Relaxed crystal structures

Ba2MnI2F4 (I4/mmm), relaxed in r2SCAN+rVV10:
{"group": "I4/mmm", "cell": {"a": 4.246, "c": 25.245}, "sites": [["Mn", "2a", 0, 0, 0], ["F", "4c", 0, 0.5, 0], ["F", "4d", 0, 0.5, 0.25], ["I", "4e", 0, 0, 0.1201], ["Ba", "4e", 0, 0, 0.3112]]}

Sr2MnI2F4 (I4/mmm), relaxed in r2SCAN+rVV10:
{"group": "I4/mmm", "cell": {"a": 4.116, "c": 24.496}, "sites": [["Mn", "2a", 0, 0, 0], ["F", "4c", 0, 0.5, 0], ["F", "4d", 0, 0.5, 0.25], ["I", "4e", 0, 0, 0.126], ["Sr", "4e", 0, 0, 0.3065]]}

Sr2MnI4F2 (P-4m2), relaxed in r2SCAN+rVV10:
{"group": "P-4m2", "cell": {"a": 4.233, "c": 15.279}, "sites": [["Mn", "1a", 0, 0, 0], ["I", "2g", 0, 0.5, 0.1089], ["I", "2g", 0, 0.5, 0.6925], ["Sr", "2g", 0, 0.5, 0.4132], ["F", "1c", 0.5, 0.5, 0.5], ["F", "1d", 0, 0, 0.5]]}

Lu2MnO2I4 (P-4m2), relaxed in r2SCAN+rVV10:
{"group": "P-4m2", "cell": {"a": 3.899, "c": 15.894}, "sites": [["Mn", "1a", 0, 0, 0], ["I", "2g", 0, 0.5, 0.1139], ["I", "2g", 0, 0.5, 0.6832], ["Lu", "2g", 0, 0.5, 0.4347], ["O", "1c", 0.5, 0.5, 0.5], ["O", "1d", 0, 0, 0.5]]}

MnSc2O2I4 (P-4m2), relaxed in r2SCAN+rVV10:
{"group": "P-4m2", "cell": {"a": 3.795, "c": 15.876}, "sites": [["Mn", "1a", 0, 0, 0], ["I", "2g", 0, 0.5, 0.1166], ["I", "2g", 0, 0.5, 0.6777], ["Sc", "2g", 0, 0.5, 0.4409], ["O", "1c", 0.5, 0.5, 0.5], ["O", "1d", 0, 0, 0.5]]}

Y2MnO2I4 (P-4m2), relaxed in r2SCAN+rVV10:
{"group": "P-4m2", "cell": {"a": 3.968, "c": 15.863}, "sites": [["Mn", "1a", 0, 0, 0], ["I", "2g", 0, 0.5, 0.1124], ["I", "2g", 0, 0.5, 0.6861], ["Y", "2g", 0, 0.5, 0.4329], ["O", "1c", 0.5, 0.5, 0.5], ["O", "1d", 0, 0, 0.5]]}
